Relaxed structures from a DFT study of the reaction 2 Sb (top layer) → Sb2(g) + a dimer vacancy (desorption of a group V dimer) at the two atoms of one dimer (bare Sb and bare Sb) on clean Si(001)-2×1, strained by +3.0% in its plane, with its top layer of Sb

They can include metastable forms and reference structures, such as a clean host or a free molecule. Learned potentials proposed many of the starting structures, and made any amorphous part.

A slab (H32Sb16Si96), relaxed in r2SCAN+rVV10 with the first 64 atoms held:
144
Lattice="15.836 0 0 0 15.836 0 0 0 25" pbc="T T F"
H 1.98 0.826 6
H 5.939 0.826 6
H 9.898 0.826 6
H 13.857 0.826 6
H 1.98 3.134 6
H 5.939 3.134 6
H 9.898 3.134 6
H 13.857 3.134 6
H 1.98 4.785 6
H 5.939 4.785 6
H 9.898 4.785 6
H 13.857 4.785 6
H 1.98 7.093 6
H 5.939 7.093 6
H 9.898 7.093 6
H 13.857 7.093 6
H 1.98 8.743 6
H 5.939 8.743 6
H 9.898 8.743 6
H 13.857 8.743 6
H 1.98 11.052 6
H 5.939 11.052 6
H 9.898 11.052 6
H 13.857 11.052 6
H 1.98 12.703 6
H 5.939 12.703 6
H 9.898 12.703 6
H 13.857 12.703 6
H 1.98 15.011 6
H 5.939 15.011 6
H 9.898 15.011 6
H 13.857 15.011 6
Si 1.98 1.98 6.942
Si 5.939 1.98 6.942
Si 9.898 1.98 6.942
Si 13.857 1.98 6.942
Si 1.98 5.939 6.942
Si 5.939 5.939 6.942
Si 9.898 5.939 6.942
Si 13.857 5.939 6.942
Si 1.98 9.898 6.942
Si 5.939 9.898 6.942
Si 9.898 9.898 6.942
Si 13.857 9.898 6.942
Si 1.98 13.857 6.942
Si 5.939 13.857 6.942
Si 9.898 13.857 6.942
Si 13.857 13.857 6.942
Si 0 1.98 8.273
Si 3.959 1.98 8.273
Si 7.918 1.98 8.273
Si 11.877 1.98 8.273
Si 0 5.939 8.273
Si 3.959 5.939 8.273
Si 7.918 5.939 8.273
Si 11.877 5.939 8.273
Si 0 9.898 8.273
Si 3.959 9.898 8.273
Si 7.918 9.898 8.273
Si 11.877 9.898 8.273
Si 0 13.857 8.273
Si 3.959 13.857 8.273
Si 7.918 13.857 8.273
Si 11.877 13.857 8.273
Si 3.986 0 9.6
Si 7.891 0 9.601
Si 11.902 0.001 9.6
Si 15.81 0 9.601
Si 3.986 3.96 9.599
Si 7.893 3.958 9.6
Si 11.903 3.96 9.6
Si 15.81 3.959 9.6
Si 3.983 7.918 9.601
Si 7.89 7.918 9.6
Si 11.903 7.918 9.6
Si 15.811 7.919 9.601
Si 3.987 11.876 9.599
Si 7.892 11.876 9.601
Si 11.903 11.878 9.601
Si 15.811 11.877 9.601
Si 1.98 0 10.851
Si 9.897 0 10.852
Si 1.98 3.959 10.853
Si 9.899 3.959 10.852
Si 1.979 7.918 10.851
Si 9.897 7.917 10.851
Si 1.98 11.877 10.852
Si 9.897 11.877 10.853
Si 5.938 -0.001 11.006
Si 13.856 0.001 11.004
Si 5.94 3.959 11.004
Si 13.856 3.958 11.005
Si 5.937 7.917 11.005
Si 13.856 7.919 11.004
Si 5.938 11.877 11.005
Si 13.857 11.879 11.005
Si 1.979 1.979 12.135
Si 9.898 1.98 12.135
Si 1.981 5.939 12.134
Si 9.899 5.939 12.134
Si 1.981 9.897 12.135
Si 9.898 9.896 12.133
Si 1.981 13.857 12.134
Si 9.898 13.857 12.135
Si 5.939 1.98 12.376
Si 13.857 1.98 12.377
Si 5.938 5.937 12.377
Si 13.857 5.938 12.375
Si 5.938 9.897 12.377
Si 13.858 9.898 12.375
Si 5.939 13.855 12.377
Si 13.856 13.858 12.376
Si 0.121 1.98 13.567
Si 3.837 1.978 13.567
Si 8.041 1.979 13.567
Si 11.755 1.981 13.566
Si 0.123 5.938 13.564
Si 3.837 5.939 13.567
Si 8.041 5.938 13.565
Si 11.756 5.939 13.566
Si 0.122 9.896 13.565
Si 3.838 9.897 13.567
Si 8.04 9.897 13.565
Si 11.755 9.898 13.564
Si 0.123 13.856 13.565
Si 3.838 13.855 13.567
Si 8.04 13.856 13.566
Si 11.755 13.858 13.566
Sb 0.504 -0.001 15.217
Sb 3.455 0 15.217
Sb 8.421 -0.001 15.216
Sb 11.374 0.002 15.216
Sb 0.501 3.959 15.219
Sb 3.452 3.959 15.216
Sb 8.427 3.959 15.215
Sb 11.378 3.96 15.217
Sb 0.503 7.917 15.217
Sb 3.456 7.918 15.219
Sb 8.426 7.917 15.215
Sb 11.376 7.919 15.215
Sb 0.507 11.876 15.215
Sb 3.457 11.876 15.217
Sb 8.422 11.876 15.215
Sb 11.374 11.876 15.215

A slab (H32Sb14Si96), relaxed in r2SCAN+rVV10 with the first 64 atoms held:
142
Lattice="15.836 0 0 0 15.836 0 0 0 25" pbc="T T F"
H 1.98 0.826 6
H 5.939 0.826 6
H 9.898 0.826 6
H 13.857 0.826 6
H 1.98 3.134 6
H 5.939 3.134 6
H 9.898 3.134 6
H 13.857 3.134 6
H 1.98 4.785 6
H 5.939 4.785 6
H 9.898 4.785 6
H 13.857 4.785 6
H 1.98 7.093 6
H 5.939 7.093 6
H 9.898 7.093 6
H 13.857 7.093 6
H 1.98 8.743 6
H 5.939 8.743 6
H 9.898 8.743 6
H 13.857 8.743 6
H 1.98 11.052 6
H 5.939 11.052 6
H 9.898 11.052 6
H 13.857 11.052 6
H 1.98 12.703 6
H 5.939 12.703 6
H 9.898 12.703 6
H 13.857 12.703 6
H 1.98 15.011 6
H 5.939 15.011 6
H 9.898 15.011 6
H 13.857 15.011 6
Si 1.98 1.98 6.942
Si 5.939 1.98 6.942
Si 9.898 1.98 6.942
Si 13.857 1.98 6.942
Si 1.98 5.939 6.942
Si 5.939 5.939 6.942
Si 9.898 5.939 6.942
Si 13.857 5.939 6.942
Si 1.98 9.898 6.942
Si 5.939 9.898 6.942
Si 9.898 9.898 6.942
Si 13.857 9.898 6.942
Si 1.98 13.857 6.942
Si 5.939 13.857 6.942
Si 9.898 13.857 6.942
Si 13.857 13.857 6.942
Si 0 1.98 8.273
Si 3.959 1.98 8.273
Si 7.918 1.98 8.273
Si 11.877 1.98 8.273
Si 0 5.939 8.273
Si 3.959 5.939 8.273
Si 7.918 5.939 8.273
Si 11.877 5.939 8.273
Si 0 9.898 8.273
Si 3.959 9.898 8.273
Si 7.918 9.898 8.273
Si 11.877 9.898 8.273
Si 0 13.857 8.273
Si 3.959 13.857 8.273
Si 7.918 13.857 8.273
Si 11.877 13.857 8.273
Si 7.854 7.918 9.548
Si 11.941 7.918 9.547
Si 3.997 0 9.614
Si 7.908 0 9.628
Si 11.887 0 9.627
Si 15.799 0 9.613
Si 3.992 3.966 9.607
Si 7.908 3.974 9.624
Si 11.886 3.974 9.624
Si 15.804 3.966 9.606
Si 0.009 7.918 9.556
Si 3.949 7.918 9.557
Si 3.991 11.87 9.607
Si 7.908 11.862 9.624
Si 11.886 11.862 9.624
Si 15.803 11.87 9.607
Si 9.898 7.918 10.685
Si 1.979 7.918 10.841
Si 1.98 0 10.854
Si 9.897 0 10.939
Si 1.979 3.96 10.851
Si 9.897 4.024 10.935
Si 5.876 7.918 10.915
Si 13.918 7.918 10.915
Si 9.897 11.812 10.935
Si 1.979 11.876 10.85
Si 5.959 0 11.037
Si 13.837 0 11.036
Si 5.953 3.981 11.018
Si 13.842 3.981 11.018
Si 5.953 11.855 11.018
Si 13.842 11.855 11.018
Si 1.979 1.982 12.135
Si 1.979 5.943 12.126
Si 9.898 6.116 12.131
Si 9.898 9.72 12.131
Si 1.979 9.892 12.126
Si 1.979 13.854 12.135
Si 9.898 2.033 12.21
Si 9.898 13.803 12.21
Si 5.929 6.012 12.335
Si 13.865 6.012 12.334
Si 5.929 9.824 12.335
Si 13.865 9.824 12.334
Si 5.951 2.008 12.401
Si 13.844 2.007 12.4
Si 5.951 13.828 12.401
Si 13.844 13.828 12.4
Si 0.118 5.959 13.548
Si 3.839 5.958 13.547
Si 7.99 6.511 13.489
Si 11.805 6.511 13.49
Si 7.99 9.325 13.489
Si 11.805 9.325 13.49
Si 0.118 9.877 13.547
Si 3.839 9.878 13.548
Si 0.122 1.987 13.567
Si 3.836 1.987 13.568
Si 8.033 2.126 13.635
Si 11.763 2.124 13.634
Si 8.033 13.71 13.635
Si 11.763 13.712 13.634
Si 0.122 13.849 13.567
Si 3.836 13.849 13.568
Sb 0.504 0 15.213
Sb 3.455 0 15.213
Sb 8.435 0 15.244
Sb 11.36 0 15.241
Sb 0.502 3.978 15.201
Sb 3.454 3.978 15.202
Sb 8.437 4.373 15.163
Sb 11.356 4.373 15.164
Sb 0.51 7.918 15.212
Sb 3.448 7.918 15.212
Sb 8.437 11.462 15.164
Sb 11.355 11.463 15.164
Sb 0.501 11.858 15.201
Sb 3.453 11.858 15.202

A slab (H32Sb16Si96), relaxed in r2SCAN+rVV10 with the first 64 atoms held:
144
Lattice="15.836 0 0 0 15.836 0 0 0 22.5" pbc="T T F"
H 1.98 0.826 6
H 5.939 0.826 6
H 9.898 0.826 6
H 13.857 0.826 6
H 1.98 3.134 6
H 5.939 3.134 6
H 9.898 3.134 6
H 13.857 3.134 6
H 1.98 4.785 6
H 5.939 4.785 6
H 9.898 4.785 6
H 13.857 4.785 6
H 1.98 7.093 6
H 5.939 7.093 6
H 9.898 7.093 6
H 13.857 7.093 6
H 1.98 8.743 6
H 5.939 8.743 6
H 9.898 8.743 6
H 13.857 8.743 6
H 1.98 11.052 6
H 5.939 11.052 6
H 9.898 11.052 6
H 13.857 11.052 6
H 1.98 12.703 6
H 5.939 12.703 6
H 9.898 12.703 6
H 13.857 12.703 6
H 1.98 15.011 6
H 5.939 15.011 6
H 9.898 15.011 6
H 13.857 15.011 6
Si 1.98 1.98 6.943
Si 5.939 1.98 6.943
Si 9.898 1.98 6.943
Si 13.857 1.98 6.943
Si 1.98 5.939 6.943
Si 5.939 5.939 6.943
Si 9.898 5.939 6.943
Si 13.857 5.939 6.943
Si 1.98 9.898 6.943
Si 5.939 9.898 6.943
Si 9.898 9.898 6.943
Si 13.857 9.898 6.943
Si 1.98 13.857 6.943
Si 5.939 13.857 6.943
Si 9.898 13.857 6.943
Si 13.857 13.857 6.943
Si 0 1.98 8.273
Si 3.959 1.98 8.273
Si 7.918 1.98 8.273
Si 11.877 1.98 8.273
Si 0 5.939 8.273
Si 3.959 5.939 8.273
Si 7.918 5.939 8.273
Si 11.877 5.939 8.273
Si 0 9.898 8.273
Si 3.959 9.898 8.273
Si 7.918 9.898 8.273
Si 11.877 9.898 8.273
Si 0 13.857 8.273
Si 3.959 13.857 8.273
Si 7.918 13.857 8.273
Si 11.877 13.857 8.273
Si 3.986 0 9.6
Si 7.891 0 9.601
Si 11.902 0.001 9.6
Si 15.81 0 9.601
Si 3.986 3.96 9.599
Si 7.893 3.958 9.6
Si 11.903 3.96 9.6
Si 15.81 3.959 9.6
Si 3.983 7.918 9.601
Si 7.89 7.918 9.6
Si 11.903 7.918 9.6
Si 15.811 7.919 9.601
Si 3.987 11.876 9.599
Si 7.892 11.876 9.601
Si 11.903 11.878 9.601
Si 15.811 11.877 9.601
Si 1.98 0 10.851
Si 9.897 0 10.852
Si 1.98 3.959 10.853
Si 9.899 3.959 10.852
Si 1.979 7.918 10.851
Si 9.897 7.917 10.851
Si 1.98 11.877 10.852
Si 9.897 11.877 10.853
Si 5.938 -0.001 11.006
Si 13.856 0.001 11.004
Si 5.94 3.959 11.004
Si 13.856 3.958 11.005
Si 5.937 7.917 11.005
Si 13.856 7.919 11.004
Si 5.938 11.877 11.005
Si 13.857 11.879 11.005
Si 1.979 1.979 12.135
Si 9.898 1.98 12.135
Si 1.981 5.939 12.134
Si 9.899 5.939 12.134
Si 1.981 9.897 12.135
Si 9.898 9.896 12.133
Si 1.981 13.857 12.134
Si 9.898 13.857 12.135
Si 5.939 1.98 12.376
Si 13.857 1.98 12.377
Si 5.938 5.937 12.377
Si 13.857 5.938 12.375
Si 5.938 9.897 12.377
Si 13.858 9.898 12.375
Si 5.939 13.855 12.377
Si 13.856 13.858 12.376
Si 0.121 1.98 13.567
Si 3.837 1.978 13.567
Si 8.041 1.979 13.567
Si 11.754 1.981 13.566
Si 0.123 5.938 13.564
Si 3.837 5.939 13.567
Si 8.041 5.938 13.565
Si 11.756 5.939 13.566
Si 0.122 9.896 13.565
Si 3.838 9.897 13.567
Si 8.04 9.897 13.565
Si 11.755 9.898 13.564
Si 0.123 13.856 13.565
Si 3.838 13.855 13.567
Si 8.04 13.856 13.566
Si 11.755 13.858 13.566
Sb 0.504 -0.001 15.217
Sb 3.455 0 15.217
Sb 8.421 -0.001 15.216
Sb 11.374 0.002 15.216
Sb 0.501 3.959 15.219
Sb 3.452 3.959 15.216
Sb 8.427 3.959 15.215
Sb 11.378 3.96 15.217
Sb 0.503 7.917 15.217
Sb 3.456 7.918 15.219
Sb 8.426 7.917 15.215
Sb 11.376 7.919 15.215
Sb 0.507 11.876 15.215
Sb 3.457 11.876 15.217
Sb 8.422 11.876 15.215
Sb 11.374 11.876 15.215

A slab (H32Sb14Si96), relaxed in r2SCAN+rVV10 with the first 64 atoms held:
142
Lattice="15.836 0 0 0 15.836 0 0 0 22.5" pbc="T T F"
H 1.98 0.826 6
H 5.939 0.826 6
H 9.898 0.826 6
H 13.857 0.826 6
H 1.98 3.134 6
H 5.939 3.134 6
H 9.898 3.134 6
H 13.857 3.134 6
H 1.98 4.785 6
H 5.939 4.785 6
H 9.898 4.785 6
H 13.857 4.785 6
H 1.98 7.093 6
H 5.939 7.093 6
H 9.898 7.093 6
H 13.857 7.093 6
H 1.98 8.743 6
H 5.939 8.743 6
H 9.898 8.743 6
H 13.857 8.743 6
H 1.98 11.052 6
H 5.939 11.052 6
H 9.898 11.052 6
H 13.857 11.052 6
H 1.98 12.703 6
H 5.939 12.703 6
H 9.898 12.703 6
H 13.857 12.703 6
H 1.98 15.011 6
H 5.939 15.011 6
H 9.898 15.011 6
H 13.857 15.011 6
Si 1.98 1.98 6.943
Si 5.939 1.98 6.943
Si 9.898 1.98 6.943
Si 13.857 1.98 6.943
Si 1.98 5.939 6.943
Si 5.939 5.939 6.943
Si 9.898 5.939 6.943
Si 13.857 5.939 6.943
Si 1.98 9.898 6.943
Si 5.939 9.898 6.943
Si 9.898 9.898 6.943
Si 13.857 9.898 6.943
Si 1.98 13.857 6.943
Si 5.939 13.857 6.943
Si 9.898 13.857 6.943
Si 13.857 13.857 6.943
Si 0 1.98 8.273
Si 3.959 1.98 8.273
Si 7.918 1.98 8.273
Si 11.877 1.98 8.273
Si 0 5.939 8.273
Si 3.959 5.939 8.273
Si 7.918 5.939 8.273
Si 11.877 5.939 8.273
Si 0 9.898 8.273
Si 3.959 9.898 8.273
Si 7.918 9.898 8.273
Si 11.877 9.898 8.273
Si 0 13.857 8.273
Si 3.959 13.857 8.273
Si 7.918 13.857 8.273
Si 11.877 13.857 8.273
Si 7.854 7.918 9.548
Si 11.941 7.918 9.547
Si 3.997 0 9.614
Si 7.908 0 9.628
Si 11.887 0 9.627
Si 15.799 0 9.613
Si 3.992 3.966 9.607
Si 7.908 3.974 9.624
Si 11.886 3.974 9.624
Si 15.804 3.966 9.606
Si 0.009 7.918 9.556
Si 3.949 7.918 9.557
Si 3.991 11.87 9.607
Si 7.908 11.862 9.624
Si 11.886 11.862 9.624
Si 15.803 11.87 9.607
Si 9.898 7.918 10.685
Si 1.979 7.918 10.841
Si 1.98 0 10.854
Si 9.897 0 10.939
Si 1.979 3.96 10.851
Si 9.897 4.024 10.935
Si 5.876 7.918 10.915
Si 13.918 7.918 10.915
Si 9.897 11.812 10.935
Si 1.979 11.876 10.85
Si 5.959 0 11.037
Si 13.837 0 11.036
Si 5.953 3.981 11.018
Si 13.842 3.981 11.018
Si 5.953 11.855 11.018
Si 13.842 11.855 11.018
Si 1.979 1.982 12.135
Si 1.979 5.943 12.126
Si 9.898 6.116 12.131
Si 9.898 9.72 12.131
Si 1.979 9.893 12.126
Si 1.979 13.854 12.135
Si 9.898 2.033 12.21
Si 9.898 13.803 12.21
Si 5.929 6.012 12.335
Si 13.865 6.012 12.334
Si 5.929 9.824 12.335
Si 13.865 9.824 12.334
Si 5.951 2.008 12.401
Si 13.844 2.007 12.4
Si 5.951 13.828 12.401
Si 13.844 13.828 12.4
Si 0.118 5.959 13.548
Si 3.839 5.958 13.548
Si 7.99 6.511 13.489
Si 11.805 6.511 13.49
Si 7.99 9.325 13.489
Si 11.805 9.325 13.491
Si 0.118 9.877 13.547
Si 3.839 9.878 13.548
Si 0.122 1.987 13.567
Si 3.836 1.987 13.568
Si 8.033 2.126 13.635
Si 11.763 2.124 13.634
Si 8.033 13.71 13.635
Si 11.763 13.712 13.634
Si 0.122 13.849 13.567
Si 3.836 13.849 13.568
Sb 0.504 0 15.213
Sb 3.455 0 15.213
Sb 8.435 0 15.244
Sb 11.36 0 15.241
Sb 0.502 3.978 15.201
Sb 3.454 3.978 15.202
Sb 8.437 4.373 15.163
Sb 11.356 4.373 15.164
Sb 0.51 7.918 15.212
Sb 3.448 7.918 15.212
Sb 8.437 11.462 15.164
Sb 11.355 11.463 15.164
Sb 0.501 11.858 15.201
Sb 3.453 11.858 15.202
